Relaxed point defects in Ba2VN3 (Cmce)

Each is one defect in a periodic cell, named by the atoms that it adds and removes. Nearby atoms may have rearranged, and its site needn't be the most stable one. Unless it was free, the lattice is the bulk crystal's, which may come from another functional.

N in place of one V atom (Ba24N37V11, charge +2, atomic moments summing to 1.4 μB), loosely relaxed in r2SCAN:
72
Lattice="-8.8276 -5.7881 0 8.8276 -5.7881 0 0 0 12.9969" pbc="T T T"
N -2.957 -3.855 0.722
N 2.959 -3.854 0.72
Ba 0 -4.216 1.002
Ba -5.955 -4.11 0.995
Ba 5.954 -4.107 0.996
N 0.001 -9.432 1.258
N -5.879 -6.887 1.745
N 5.878 -6.887 1.745
N -0.002 -7.286 1.907
Ba -3.083 -6.387 1.86
Ba 3.081 -6.387 1.86
Ba 0.002 -0.705 1.883
V -2.971 -2.84 2.169
V 2.971 -2.841 2.169
N -0.002 -8.61 2.408
N -1.22 -8.852 3.207
N 1.221 -8.85 3.209
N -4.503 -3.176 3.183
N -1.489 -3.229 3.23
N 1.49 -3.231 3.229
N 4.503 -3.174 3.184
V -2.814 -8.587 4.235
V 2.815 -8.588 4.236
V 0.001 -2.865 4.299
Ba -5.898 -6.461 4.615
Ba 5.896 -6.462 4.616
N -2.909 -6.895 4.72
N 2.912 -6.896 4.72
Ba 0.001 -6.426 4.657
N 0.001 -1.13 4.715
Ba -3 -4.138 5.472
Ba 3.002 -4.141 5.472
Ba 0.001 -9.995 5.557
N -2.856 -9.626 5.661
N 2.858 -9.627 5.662
N 0.001 -3.862 5.752
N -5.868 -7.718 7.231
N 0.001 -7.727 7.222
N 5.869 -7.718 7.233
Ba -2.934 -7.429 7.487
Ba 2.936 -7.423 7.485
Ba 0.003 -1.662 7.492
N -2.972 -4.682 8.218
N 2.973 -4.681 8.217
N -0.001 -10.465 8.282
Ba -5.866 -5.161 8.404
Ba 0.004 -5.163 8.399
Ba 5.867 -5.157 8.401
V 0.001 -8.715 8.686
V -2.952 -2.959 8.677
V 2.954 -2.958 8.676
N 1.458 -8.301 9.75
N -4.398 -8.39 9.752
N 4.399 -8.39 9.752
N -1.456 -8.301 9.751
N -1.469 -2.606 9.757
N 1.472 -2.606 9.758
V -2.91 -8.727 10.816
V 2.912 -8.727 10.816
V 0.001 -2.988 10.829
Ba 0.004 -11.028 10.971
Ba 2.961 -5.152 11.076
Ba -2.959 -5.148 11.08
N -5.985 -4.669 11.26
N 0 -4.729 11.262
N 5.986 -4.67 11.26
Ba 0.001 -7.4 11.948
Ba -5.882 -7.421 11.98
Ba 5.883 -7.426 11.979
N -2.907 -7.708 12.268
N 2.907 -7.709 12.269
N 0 -1.985 12.293

N in place of one V atom (Ba24N37V11, charge +4), loosely relaxed in r2SCAN:
72
Lattice="-8.8276 -5.7881 0 8.8276 -5.7881 0 0 0 12.9969" pbc="T T T"
N -2.967 -3.862 0.736
N 2.968 -3.86 0.735
Ba 0.001 -4.228 1.005
Ba -5.956 -4.128 0.975
Ba 5.956 -4.122 0.978
N 0.002 -9.462 1.329
N -5.871 -6.894 1.754
N 5.869 -6.893 1.753
N -0.004 -7.215 1.929
Ba -3.043 -6.403 1.864
Ba 3.042 -6.403 1.864
Ba 0.003 -0.707 1.875
V -2.977 -2.844 2.18
V 2.976 -2.844 2.181
N -0.001 -8.546 2.4
N -1.216 -8.768 3.188
N 1.214 -8.763 3.19
N -4.51 -3.159 3.188
N -1.496 -3.205 3.241
N 1.495 -3.206 3.24
N 4.509 -3.158 3.19
V -2.805 -8.598 4.224
V 2.805 -8.598 4.224
V 0 -2.855 4.296
Ba -5.898 -6.463 4.617
Ba 5.896 -6.464 4.618
N -2.899 -6.903 4.713
N 2.901 -6.904 4.714
Ba 0.002 -6.381 4.666
N -0.001 -1.115 4.702
Ba -3.004 -4.135 5.478
Ba 3.007 -4.138 5.48
Ba 0.001 -9.982 5.552
N -2.849 -9.635 5.646
N 2.849 -9.636 5.646
N 0 -3.841 5.754
N -5.867 -7.722 7.235
N 0.001 -7.724 7.225
N 5.87 -7.722 7.236
Ba -2.932 -7.437 7.472
Ba 2.934 -7.431 7.471
Ba 0.003 -1.649 7.481
N -2.977 -4.687 8.227
N 2.979 -4.687 8.227
N 0.001 -10.459 8.276
Ba -5.872 -5.162 8.392
Ba 0.001 -5.168 8.398
Ba 5.871 -5.159 8.389
V 0.001 -8.709 8.689
V -2.951 -2.959 8.681
V 2.954 -2.959 8.68
N -4.399 -8.407 9.749
N 4.401 -8.406 9.749
N -1.455 -8.322 9.752
N 1.459 -8.324 9.751
N -1.467 -2.631 9.752
N 1.471 -2.631 9.754
V -2.913 -8.732 10.808
V 2.915 -8.732 10.807
V 0.002 -2.998 10.824
Ba 0.004 -11.03 10.955
Ba -2.954 -5.159 11.074
Ba 2.955 -5.165 11.071
N -5.983 -4.676 11.248
N 5.986 -4.676 11.248
N 0.001 -4.737 11.263
Ba -5.882 -7.433 11.993
Ba 0.001 -7.428 12.005
Ba 5.882 -7.44 11.991
N -2.908 -7.721 12.262
N 2.909 -7.722 12.262
N 0.001 -1.992 12.283

N in place of one V atom (Ba24N37V11, charge -2), loosely relaxed in r2SCAN:
72
Lattice="-8.8276 -5.7881 0 8.8276 -5.7881 0 0 0 12.9969" pbc="T T T"
N 0.1 -9.173 0.703
N -2.941 -3.829 0.709
N 2.929 -3.836 0.708
Ba 0.006 -4.073 0.98
Ba 5.94 -4.058 1.095
Ba -5.914 -4.034 1.065
N 0.665 -8.144 1.293
N 0.075 -6.964 1.487
N -5.824 -6.87 1.742
N 5.906 -6.864 1.776
Ba 2.99 -6.445 1.918
Ba -3.062 -6.369 1.964
V -2.913 -2.829 2.188
V 2.93 -2.822 2.174
Ba 0.077 -0.18 2.19
N -1.462 -3.314 3.231
N 1.453 -3.188 3.231
N 4.34 -3.277 3.254
N -4.334 -3.236 3.27
N -1.621 -9.311 3.486
N 1.691 -9.721 3.569
Ba -0.041 -6.904 4.272
V -0.021 -2.894 4.303
V 2.973 -8.867 4.399
V -3.01 -8.761 4.396
Ba 5.868 -6.458 4.612
Ba -5.913 -6.438 4.624
N 2.695 -7.068 4.693
N -2.879 -6.969 4.742
N -0.093 -1.171 4.775
Ba -2.871 -4.259 5.49
Ba 2.844 -4.27 5.459
Ba -0.052 -10.088 5.576
N 0.011 -3.928 5.746
N 5.724 -3.969 5.91
N -5.644 -3.966 5.959
N -0.032 -7.8 7.218
N -2.923 -1.933 7.222
N 2.898 -1.949 7.221
Ba -2.964 -7.439 7.482
Ba 2.914 -7.45 7.461
Ba -0.015 -1.633 7.505
N 0.007 -10.507 8.34
Ba -0.009 -5.183 8.314
N -2.875 -4.672 8.297
N 2.866 -4.689 8.27
Ba -5.846 -5.184 8.423
Ba 5.827 -5.181 8.425
V -0.018 -8.757 8.691
V -2.937 -2.928 8.678
V 2.907 -2.95 8.672
N -4.449 -8.363 9.748
N -1.506 -8.351 9.733
N 1.445 -8.305 9.746
N 4.406 -8.337 9.73
N -1.491 -2.467 9.748
N 1.456 -2.501 9.736
V -2.976 -8.699 10.821
V 2.935 -8.676 10.807
V -0.016 -2.858 10.797
Ba -2.997 -5.061 11.129
Ba 2.932 -5.081 11.125
Ba 0.002 -10.829 11.158
N -0.027 -4.589 11.227
N -5.904 -4.613 11.28
N 5.891 -4.626 11.31
Ba -0.079 -7.218 11.766
Ba -5.91 -7.347 12.011
Ba 5.894 -7.339 12.016
N -2.973 -7.64 12.239
N 2.982 -7.626 12.22
N 0.006 -1.836 12.246

N in place of one V atom (Ba24N37V11, charge -4), loosely relaxed in r2SCAN:
72
Lattice="-8.8276 -5.7881 0 8.8276 -5.7881 0 0 0 12.9969" pbc="T T T"
N 0.011 -10.367 0.25
N 2.933 -3.92 0.722
N -2.89 -3.803 0.712
Ba -0.021 -4.225 1.041
Ba 6.179 -4.072 1.005
Ba 2.548 -9.904 1.101
N -5.937 -6.941 1.732
N 5.807 -6.874 1.778
N -0.455 -6.595 1.845
Ba 0.003 -0.798 1.76
N -0.955 -7.894 1.934
Ba -3.172 -6.306 1.899
Ba 3.108 -6.403 1.951
V 2.959 -2.887 2.175
V -2.96 -2.834 2.188
N -1.547 -8.34 3.101
N -4.375 -3.326 3.248
N 4.437 -3.208 3.222
N 1.497 -3.28 3.276
N -1.471 -3.137 3.276
N 1.594 -8.844 3.495
V -2.926 -8.457 4.301
V 0.027 -2.837 4.33
V 3.049 -8.608 4.407
Ba 0.17 -6.539 4.413
Ba -5.95 -6.371 4.605
Ba 5.938 -6.42 4.644
N 3.129 -6.819 4.828
N 0.05 -1.107 4.792
N -3.224 -6.809 4.891
Ba 0.012 -9.875 5.419
Ba -2.882 -4.162 5.484
Ba 3.007 -4.127 5.467
N -2.793 -9.647 5.704
N 0.012 -3.866 5.781
N -5.793 -3.874 5.883
N 2.906 -1.93 7.246
N 0.036 -7.684 7.273
N -2.898 -1.919 7.274
Ba -2.922 -7.429 7.506
Ba 2.974 -7.416 7.544
Ba 0.018 -1.628 7.513
N 0.059 -10.452 8.123
N 3.022 -4.694 8.246
Ba 0.013 -5.172 8.34
Ba 5.91 -5.115 8.345
N -2.912 -4.692 8.281
Ba -5.852 -5.136 8.365
V 0.029 -8.762 8.684
V -2.927 -2.956 8.712
V 2.957 -2.96 8.684
N -1.478 -8.474 9.737
N -4.412 -8.282 9.716
N 1.511 -8.431 9.763
N 4.439 -8.343 9.796
N 1.481 -2.657 9.753
N -1.461 -2.588 9.766
V -2.98 -8.76 10.796
V 0 -3.079 10.807
V 2.961 -8.768 10.864
Ba 0.018 -11.167 10.972
Ba 2.899 -5.223 11.145
Ba -2.905 -5.178 11.158
N -0.017 -4.813 11.202
N -5.787 -4.707 11.249
N 5.726 -4.701 11.197
Ba -5.92 -7.427 12.009
Ba 5.919 -7.392 12.024
N -2.995 -7.725 12.233
Ba -0.079 -7.736 12.322
N 2.912 -7.748 12.333
N 0.007 -2.103 12.253

N in place of one V atom (Ba24N37V11, charge +1, atomic moments summing to 0.7 μB), loosely relaxed in r2SCAN:
72
Lattice="-8.8276 -5.7881 0 8.8276 -5.7881 0 0 0 12.9969" pbc="T T T"
N -2.952 -3.857 0.714
N 2.953 -3.857 0.714
Ba 0 -4.232 1.026
Ba -5.973 -4.108 1.022
Ba 5.971 -4.109 1.021
N -0.001 -9.349 1.214
N -5.896 -6.892 1.74
N 5.898 -6.892 1.741
N -0.002 -7.212 1.905
Ba -3.037 -6.395 1.872
Ba 3.032 -6.397 1.871
Ba -0.001 -0.657 1.909
V -2.97 -2.843 2.165
V 2.97 -2.843 2.165
N -0.005 -8.561 2.389
N -1.229 -8.888 3.227
N 1.232 -8.889 3.231
N -4.501 -3.182 3.18
N -1.49 -3.244 3.231
N 1.491 -3.244 3.23
N 4.503 -3.181 3.179
V -2.809 -8.589 4.24
V 2.81 -8.589 4.241
V 0.001 -2.878 4.297
Ba 0.002 -6.454 4.617
Ba -5.879 -6.442 4.597
Ba 5.88 -6.443 4.599
N -2.922 -6.892 4.725
N 2.927 -6.891 4.726
N 0.003 -1.143 4.716
Ba 0 -9.999 5.511
Ba -3.003 -4.137 5.459
Ba 3.003 -4.135 5.459
N -2.864 -9.628 5.681
N 2.867 -9.628 5.682
N 0.002 -3.873 5.753
N -5.876 -7.714 7.234
N 0 -7.731 7.226
N 5.875 -7.714 7.233
Ba -2.934 -7.431 7.477
Ba 2.938 -7.432 7.477
Ba 0.001 -1.668 7.49
N -2.961 -4.68 8.217
N 2.965 -4.681 8.217
N 0.002 -10.477 8.286
Ba -5.865 -5.151 8.384
Ba 0.002 -5.169 8.397
Ba 5.873 -5.152 8.383
V 0.001 -8.725 8.684
V -2.946 -2.957 8.677
V 2.949 -2.958 8.676
N -4.4 -8.396 9.748
N 4.402 -8.398 9.75
N -1.457 -8.312 9.75
N 1.459 -8.31 9.75
N -1.469 -2.602 9.762
N 1.471 -2.605 9.762
V -2.914 -8.731 10.816
V 2.915 -8.732 10.816
V 0.001 -2.985 10.836
Ba 0 -11.02 10.978
Ba -2.96 -5.152 11.082
Ba 2.961 -5.151 11.083
N -5.987 -4.674 11.26
N -0.002 -4.725 11.267
N 5.982 -4.673 11.26
Ba -5.879 -7.421 11.986
Ba 0.001 -7.418 11.986
Ba 5.882 -7.422 11.987
N -2.919 -7.71 12.264
N 2.92 -7.71 12.264
N 0.001 -1.974 12.295

N in place of one V atom (Ba24N37V11, charge -1, atomic moments summing to 0.6 μB), loosely relaxed in r2SCAN:
72
Lattice="-8.8276 -5.7881 0 8.8276 -5.7881 0 0 0 12.9969" pbc="T T T"
N 0.034 -9.258 0.695
N 2.941 -3.852 0.714
N -2.97 -3.838 0.714
Ba 0.01 -4.097 0.96
Ba -5.869 -4.094 1.08
Ba 5.941 -4.077 1.099
N 0.439 -8.239 1.303
N 0.079 -7.04 1.526
N -5.806 -6.873 1.748
N 5.953 -6.864 1.781
Ba -3.046 -6.395 1.986
Ba 3.085 -6.408 1.965
Ba 0.081 -0.362 2.128
V -2.903 -2.835 2.189
V 2.936 -2.831 2.177
N -1.457 -3.361 3.218
N 1.443 -3.193 3.21
N 4.334 -3.306 3.251
N -4.337 -3.192 3.261
N 1.689 -9.596 3.495
N -1.626 -9.166 3.455
V -0.026 -2.915 4.297
V 2.968 -8.805 4.386
V -3.026 -8.724 4.397
Ba -0.058 -6.793 4.387
Ba -5.907 -6.421 4.626
Ba 5.859 -6.446 4.632
N 2.709 -7.005 4.693
N -2.965 -6.931 4.767
N -0.109 -1.186 4.755
Ba -0.055 -10.061 5.509
Ba -2.895 -4.231 5.51
Ba 2.862 -4.249 5.483
N 0.015 -3.947 5.737
N 5.764 -3.952 5.897
N -5.685 -3.942 5.924
N -0.033 -7.775 7.195
N 5.886 -7.704 7.244
N 2.908 -1.936 7.238
Ba -2.965 -7.426 7.501
Ba 2.924 -7.43 7.47
Ba -0.009 -1.642 7.499
N 0.016 -10.503 8.286
Ba -0.004 -5.162 8.315
N 2.875 -4.669 8.282
N -2.871 -4.647 8.309
Ba -5.847 -5.161 8.412
Ba 5.837 -5.157 8.414
V -0.008 -8.758 8.655
V -2.937 -2.909 8.703
V 2.918 -2.935 8.691
N -1.48 -8.367 9.726
N 1.449 -8.314 9.727
N -4.429 -8.362 9.775
N 4.403 -8.345 9.77
N 1.463 -2.49 9.757
N -1.482 -2.44 9.767
V -2.94 -8.713 10.832
V 2.914 -8.691 10.824
V -0.01 -2.867 10.804
Ba -0.002 -10.901 11.055
Ba -3.002 -5.076 11.129
Ba 2.974 -5.093 11.123
N -0.033 -4.605 11.21
N -5.942 -4.627 11.287
N 5.916 -4.64 11.312
Ba -0.045 -7.22 11.721
Ba -5.89 -7.363 12.006
Ba 5.888 -7.352 12.02
N -2.902 -7.661 12.259
N 2.91 -7.655 12.258
N 0.016 -1.868 12.276

N in place of one V atom (Ba24N37V11, charge -3, atomic moments summing to 0.7 μB), loosely relaxed in r2SCAN:
72
Lattice="-8.8276 -5.7881 0 8.8276 -5.7881 0 0 0 12.9969" pbc="T T T"
N 0.006 -10.307 0.241
N 2.906 -3.906 0.717
N -2.87 -3.809 0.709
Ba -0.014 -4.257 1.038
Ba 6.175 -4.068 0.983
Ba 2.553 -9.88 1.088
N -5.935 -6.947 1.753
N 5.805 -6.876 1.789
Ba -0.003 -0.768 1.752
N -0.445 -6.7 1.913
Ba -3.238 -6.246 1.92
N -1.083 -7.883 1.997
Ba 3.135 -6.388 1.967
V 2.953 -2.899 2.175
V -2.947 -2.837 2.185
N -1.428 -8.474 3.241
N -4.353 -3.345 3.245
N 4.447 -3.268 3.204
N 1.503 -3.312 3.273
N -1.459 -3.154 3.267
N 1.622 -8.826 3.479
V -2.957 -8.493 4.288
V 0.032 -2.846 4.321
V 3.069 -8.613 4.402
Ba 0.238 -6.528 4.489
Ba -5.96 -6.365 4.61
Ba 5.952 -6.417 4.638
N -3.24 -6.823 4.814
N 3.157 -6.822 4.828
N 0.055 -1.116 4.774
Ba 0.027 -9.874 5.382
Ba -2.873 -4.175 5.488
Ba 3.013 -4.128 5.485
N -2.825 -9.6 5.701
N 0.011 -3.862 5.777
N -5.806 -3.879 5.874
N 2.901 -1.931 7.242
N 0.028 -7.677 7.25
N -2.894 -1.923 7.267
Ba -2.939 -7.406 7.492
Ba 2.984 -7.414 7.543
Ba 0.022 -1.633 7.509
N 0.005 -10.447 8.109
N -2.919 -4.686 8.279
N 3.016 -4.683 8.252
Ba 0.012 -5.173 8.364
Ba -5.849 -5.13 8.366
Ba 5.923 -5.131 8.377
V 0.013 -8.757 8.665
V -2.925 -2.95 8.71
V 2.95 -2.95 8.687
N 1.498 -8.451 9.748
N -1.487 -8.439 9.718
N -4.417 -8.255 9.711
N 4.437 -8.328 9.788
N -1.46 -2.587 9.769
N 1.479 -2.635 9.766
V -2.985 -8.743 10.783
V 0.001 -3.072 10.818
V 2.96 -8.762 10.854
Ba 0.058 -11.163 10.964
Ba -2.918 -5.178 11.141
Ba 2.903 -5.22 11.135
N -0.009 -4.804 11.212
N 5.724 -4.685 11.182
N -5.781 -4.697 11.25
Ba -5.915 -7.425 12.015
Ba 5.923 -7.385 12.021
N -2.996 -7.723 12.228
Ba -0.083 -7.737 12.281
N 2.897 -7.742 12.32
N -0.002 -2.109 12.274

Ba in place of one N atom (Ba25N35V12, charge +1), loosely relaxed in r2SCAN:
72
Lattice="-8.8276 -5.7881 0 8.8276 -5.7881 0 0 0 12.9969" pbc="T T T"
N 2.987 -3.901 0.654
N 0.022 -9.638 0.801
Ba 0.064 -4.095 0.781
N -2.791 -3.986 0.807
Ba 5.945 -4.168 0.998
Ba -5.959 -4.1 1.025
Ba -3.591 -6.632 1.395
N -6.166 -6.96 1.651
N 5.715 -6.914 1.669
Ba -0.014 -0.709 1.825
Ba 3.067 -6.368 1.901
V 2.843 -2.901 2.112
V 0.038 -8.63 2.235
V -2.959 -2.836 2.16
N -1.515 -8.494 3.14
N -4.37 -3.402 3.239
N 1.435 -3.444 3.182
N 4.365 -3.089 3.168
N -1.451 -2.896 3.227
N 1.522 -8.705 3.297
Ba -1.448 -5.56 3.299
V 3.08 -8.643 4.344
V -2.996 -8.482 4.261
V 0.052 -2.835 4.292
Ba -5.862 -6.379 4.56
Ba 5.972 -6.432 4.58
N 3.321 -6.93 4.836
N -3.135 -6.801 4.822
N 0.211 -1.136 4.787
Ba 0.738 -6.612 5.111
Ba 3.049 -4.083 5.437
Ba -0.043 -9.961 5.469
N -2.885 -9.615 5.635
N -0.12 -3.989 5.646
Ba -3.005 -4.017 5.667
N 2.898 -9.656 5.779
N -5.817 -7.745 7.189
N 0.114 -7.76 7.287
N -2.9 -1.912 7.301
Ba -2.945 -7.428 7.492
Ba -0.007 -1.663 7.489
Ba 3.021 -7.469 7.636
N 2.808 -4.73 8.146
N -0.082 -10.536 8.212
Ba 5.891 -5.138 8.329
N -3.045 -4.678 8.279
Ba -5.931 -5.204 8.395
Ba -0.048 -5.166 8.387
V 2.931 -3.006 8.608
V 0.022 -8.822 8.697
V -2.953 -2.949 8.737
N -4.401 -8.554 9.681
N -1.445 -8.366 9.736
N -1.449 -2.661 9.743
N 1.481 -2.516 9.676
N 1.494 -8.566 9.79
N 4.435 -8.293 9.821
V 0.045 -2.978 10.748
V -2.919 -8.821 10.759
V 2.981 -8.8 10.872
Ba 0.005 -10.975 11.086
Ba -2.919 -5.182 11.058
Ba 3.031 -5.217 11.051
N 0.133 -4.716 11.169
N 6.007 -4.749 11.24
N -5.711 -4.737 11.319
Ba -5.927 -7.481 11.851
Ba 0.026 -7.438 11.906
Ba 5.93 -7.456 11.975
N -3.009 -7.765 12.172
N -0.004 -1.964 12.211
N 2.875 -7.754 12.298

Ba in place of one N atom (Ba25N35V12, charge +3), loosely relaxed in r2SCAN:
72
Lattice="-8.8276 -5.7881 0 8.8276 -5.7881 0 0 0 12.9969" pbc="T T T"
N 2.972 -3.891 0.657
N 0.019 -9.64 0.808
Ba 0.063 -4.101 0.768
N -2.785 -3.983 0.821
Ba 5.938 -4.183 0.979
Ba -5.958 -4.104 1.002
Ba -3.632 -6.626 1.385
N -6.177 -6.983 1.681
N 5.683 -6.937 1.694
Ba -0.021 -0.702 1.82
Ba 3.047 -6.367 1.894
V 2.837 -2.925 2.125
V 0.038 -8.66 2.248
V -2.966 -2.851 2.18
N -1.505 -8.532 3.149
N 4.383 -3.128 3.147
N 1.433 -3.496 3.182
N -1.448 -2.902 3.217
N 1.542 -8.673 3.265
Ba -1.458 -5.539 3.32
N -4.356 -3.476 3.256
V -3 -8.496 4.243
V 3.097 -8.646 4.32
V 0.058 -2.849 4.279
Ba -5.869 -6.362 4.548
Ba 5.987 -6.411 4.573
N 3.335 -6.94 4.8
N -3.144 -6.809 4.777
N 0.22 -1.158 4.776
Ba 0.771 -6.587 5.133
Ba -0.015 -9.957 5.485
Ba 3.072 -4.076 5.462
N -2.884 -9.585 5.624
N -0.141 -3.991 5.63
Ba -3.001 -4.016 5.7
N 2.884 -9.628 5.758
N 2.999 -1.967 7.193
N 0.09 -7.767 7.273
N -2.924 -1.92 7.305
Ba -2.931 -7.417 7.487
Ba 0.009 -1.671 7.482
Ba 3.044 -7.458 7.63
N 2.821 -4.723 8.147
N -0.05 -10.523 8.216
N -3.022 -4.659 8.296
Ba -5.921 -5.222 8.417
Ba -0.026 -5.182 8.416
Ba 5.917 -5.164 8.366
V 2.932 -3.001 8.616
V 0.024 -8.807 8.695
V -2.951 -2.933 8.753
N -4.399 -8.518 9.682
N -1.441 -8.362 9.732
N 1.478 -2.524 9.679
N 1.488 -8.516 9.786
N 4.43 -8.281 9.826
N -1.455 -2.599 9.754
V 0.034 -2.969 10.747
V -2.921 -8.808 10.755
V 2.973 -8.783 10.864
Ba -2.918 -5.18 11.044
Ba 3.033 -5.221 11.04
Ba 0.003 -10.987 11.068
N 0.082 -4.707 11.166
N 5.983 -4.735 11.227
N -5.744 -4.721 11.308
Ba -5.939 -7.478 11.859
Ba 0.015 -7.44 11.906
Ba 5.912 -7.449 11.994
N -2.978 -7.77 12.182
N 0.014 -1.978 12.22
N 2.875 -7.754 12.297

Ba in place of one N atom (Ba25N35V12, charge -1, atomic moments summing to 1.3 μB), loosely relaxed in r2SCAN:
72
Lattice="-8.8276 -5.7881 0 8.8276 -5.7881 0 0 0 12.9969" pbc="T T T"
Ba -0.013 -3.654 0.567
N -0.012 -9.766 0.718
N -2.969 -3.859 0.669
N 2.976 -3.863 0.658
Ba -5.929 -4.096 1.022
Ba 5.896 -4.104 1.022
N -5.967 -6.904 1.701
N 5.888 -6.897 1.717
Ba -3.29 -6.41 1.887
Ba 3.186 -6.406 1.924
Ba -0.014 -0.688 1.947
V -2.934 -2.859 2.135
V 2.9 -2.867 2.122
V -0.007 -8.949 2.28
Ba -0.075 -5.76 2.552
N -1.509 -8.536 3.195
N -1.459 -3.269 3.185
N 1.44 -3.337 3.17
N -4.4 -3.225 3.242
N 4.382 -3.18 3.222
N 1.489 -8.681 3.26
V -2.996 -8.549 4.337
V 0.002 -2.935 4.283
V 2.989 -8.595 4.369
Ba -5.915 -6.475 4.617
Ba 5.895 -6.485 4.619
N 0.023 -1.198 4.734
N -3.178 -6.885 4.899
N 3.121 -6.903 4.89
Ba 0.052 -6.841 5.225
Ba -2.915 -4.216 5.432
Ba 2.94 -4.204 5.425
Ba -0.01 -10.082 5.53
N -2.829 -9.677 5.712
N -0.002 -4.024 5.706
N 2.851 -9.695 5.762
N -2.998 -1.969 7.162
N 2.983 -1.973 7.159
N -0.003 -7.759 7.441
Ba 0.007 -1.657 7.416
Ba -2.95 -7.465 7.575
Ba 2.961 -7.459 7.59
N -2.903 -4.722 8.229
N 2.933 -4.727 8.218
N 0.006 -10.557 8.259
Ba -5.892 -5.21 8.427
Ba 5.899 -5.207 8.433
Ba 0.003 -5.137 8.406
V -2.96 -2.978 8.612
V 2.967 -2.982 8.608
V 0.001 -8.85 8.797
N -1.481 -2.467 9.579
N 1.477 -2.507 9.578
N -4.422 -8.384 9.721
N 4.424 -8.403 9.732
N -1.478 -8.475 9.837
N 1.476 -8.466 9.835
V -0.006 -2.834 10.59
V -2.989 -8.772 10.846
V 2.982 -8.776 10.849
Ba -2.925 -5.172 11.133
Ba 2.922 -5.171 11.141
N -0.016 -4.555 11.091
Ba -0.007 -10.877 11.154
N -5.805 -4.712 11.302
N 5.788 -4.71 11.294
Ba -5.897 -7.398 11.909
Ba 5.874 -7.399 11.927
Ba -0.003 -7.391 12.003
N 0 -1.762 12.002
N -3.001 -7.723 12.274
N 2.982 -7.728 12.276

Ba in place of one N atom (Ba25N35V12, charge +2, atomic moments summing to 0.7 μB), loosely relaxed in r2SCAN:
72
Lattice="-8.8276 -5.7881 0 8.8276 -5.7881 0 0 0 12.9969" pbc="T T T"
N 2.977 -3.9 0.651
N 0.02 -9.644 0.804
Ba 0.06 -4.095 0.783
N -2.79 -3.982 0.809
Ba 5.942 -4.174 0.992
Ba -5.958 -4.107 1.016
Ba -3.598 -6.628 1.4
N -6.167 -6.973 1.662
N 5.698 -6.925 1.682
Ba -0.01 -0.704 1.827
Ba 3.062 -6.366 1.901
V 2.843 -2.915 2.116
V 0.04 -8.645 2.24
V -2.962 -2.844 2.169
N -1.508 -8.509 3.148
N 1.438 -3.467 3.185
N -4.363 -3.443 3.247
N 4.374 -3.109 3.157
N -1.447 -2.901 3.219
N 1.532 -8.694 3.283
Ba -1.462 -5.554 3.315
V 3.089 -8.647 4.334
V -2.996 -8.489 4.254
V 0.055 -2.842 4.286
Ba -5.864 -6.369 4.546
Ba 5.977 -6.419 4.568
N 3.329 -6.935 4.817
N -3.142 -6.806 4.809
N 0.214 -1.146 4.783
Ba 0.756 -6.597 5.115
Ba 3.066 -4.082 5.444
Ba -0.032 -9.957 5.473
N -2.886 -9.605 5.634
N -0.132 -3.993 5.639
Ba -3 -4.018 5.68
N 2.889 -9.643 5.773
N -5.827 -7.754 7.191
N 0.099 -7.764 7.279
N -2.914 -1.919 7.305
Ba -2.937 -7.421 7.484
Ba 0.004 -1.663 7.481
Ba 3.037 -7.457 7.627
N 2.819 -4.727 8.146
N -0.061 -10.527 8.216
Ba 5.905 -5.155 8.345
N -3.03 -4.667 8.29
Ba -5.925 -5.218 8.406
Ba -0.033 -5.18 8.403
V 2.932 -3.005 8.612
V 0.023 -8.812 8.696
V -2.952 -2.94 8.748
N -4.4 -8.533 9.679
N -1.442 -8.363 9.734
N -1.452 -2.623 9.75
N 1.479 -2.525 9.677
N 1.491 -8.531 9.786
N 4.431 -8.286 9.824
V 0.038 -2.973 10.748
V -2.922 -8.814 10.755
V 2.975 -8.79 10.866
Ba 3.03 -5.223 11.045
Ba 0.004 -10.984 11.074
Ba -2.919 -5.183 11.054
N 0.099 -4.71 11.168
N 5.992 -4.741 11.231
N -5.735 -4.727 11.31
Ba -5.936 -7.474 11.859
Ba 0.013 -7.436 11.913
Ba 5.916 -7.448 11.989
N -3 -7.772 12.175
N 0.006 -1.97 12.214
N 2.875 -7.756 12.297

Ba in place of one N atom (Ba25N35V12, charge +4, atomic moments summing to 0.6 μB), loosely relaxed in r2SCAN:
72
Lattice="-8.8276 -5.7881 0 8.8276 -5.7881 0 0 0 12.9969" pbc="T T T"
Ba 0.072 -4.094 0.737
N 2.976 -3.897 0.659
N 0.021 -9.654 0.829
N -2.778 -3.994 0.836
Ba 5.934 -4.191 0.97
Ba -5.95 -4.117 1
Ba -3.66 -6.624 1.395
N -6.192 -6.996 1.69
N 5.689 -6.936 1.695
Ba -0.023 -0.725 1.827
Ba 3.096 -6.361 1.895
V 2.83 -2.939 2.129
V 0.041 -8.605 2.198
V -2.964 -2.85 2.184
N -1.48 -8.502 3.11
N 4.389 -3.123 3.143
N 1.52 -8.621 3.222
N 1.425 -3.525 3.18
N -1.449 -2.899 3.222
Ba -1.462 -5.514 3.313
N -4.361 -3.462 3.257
V -2.99 -8.491 4.224
V 3.086 -8.635 4.31
V 0.062 -2.855 4.281
Ba -5.862 -6.372 4.564
Ba 5.983 -6.428 4.598
N 3.325 -6.939 4.797
N -3.122 -6.807 4.759
N 0.23 -1.164 4.77
Ba 0.754 -6.576 5.17
Ba -0.01 -9.96 5.504
Ba 3.086 -4.085 5.464
N -2.861 -9.579 5.594
N -0.153 -3.999 5.627
N 2.858 -9.619 5.735
Ba -3.011 -4.019 5.713
N -5.816 -7.759 7.193
N 0.084 -7.77 7.28
N 5.893 -7.71 7.31
Ba -2.927 -7.417 7.487
Ba 0.01 -1.674 7.483
Ba 3.041 -7.458 7.638
N 2.828 -4.723 8.145
N -0.051 -10.525 8.214
N -3.037 -4.656 8.3
Ba -5.921 -5.233 8.433
Ba -0.03 -5.174 8.418
Ba 5.914 -5.168 8.38
V 2.941 -3.003 8.617
V 0.023 -8.812 8.699
V -2.96 -2.932 8.761
N -4.394 -8.518 9.693
N -1.438 -8.36 9.735
N 1.48 -2.527 9.677
N 1.482 -8.516 9.795
N 4.424 -8.276 9.842
N -1.454 -2.603 9.753
V 0.036 -2.974 10.74
V -2.914 -8.804 10.767
V 2.965 -8.781 10.878
Ba -2.932 -5.181 11.043
Ba 3.046 -5.228 11.031
Ba 0.007 -11.002 11.058
N 0.082 -4.713 11.161
N 5.992 -4.732 11.235
N -5.755 -4.718 11.32
Ba -5.942 -7.481 11.86
Ba 0.011 -7.427 11.855
Ba 5.919 -7.451 11.994
N -2.951 -7.77 12.201
N 0.014 -1.993 12.223
N 2.843 -7.756 12.317
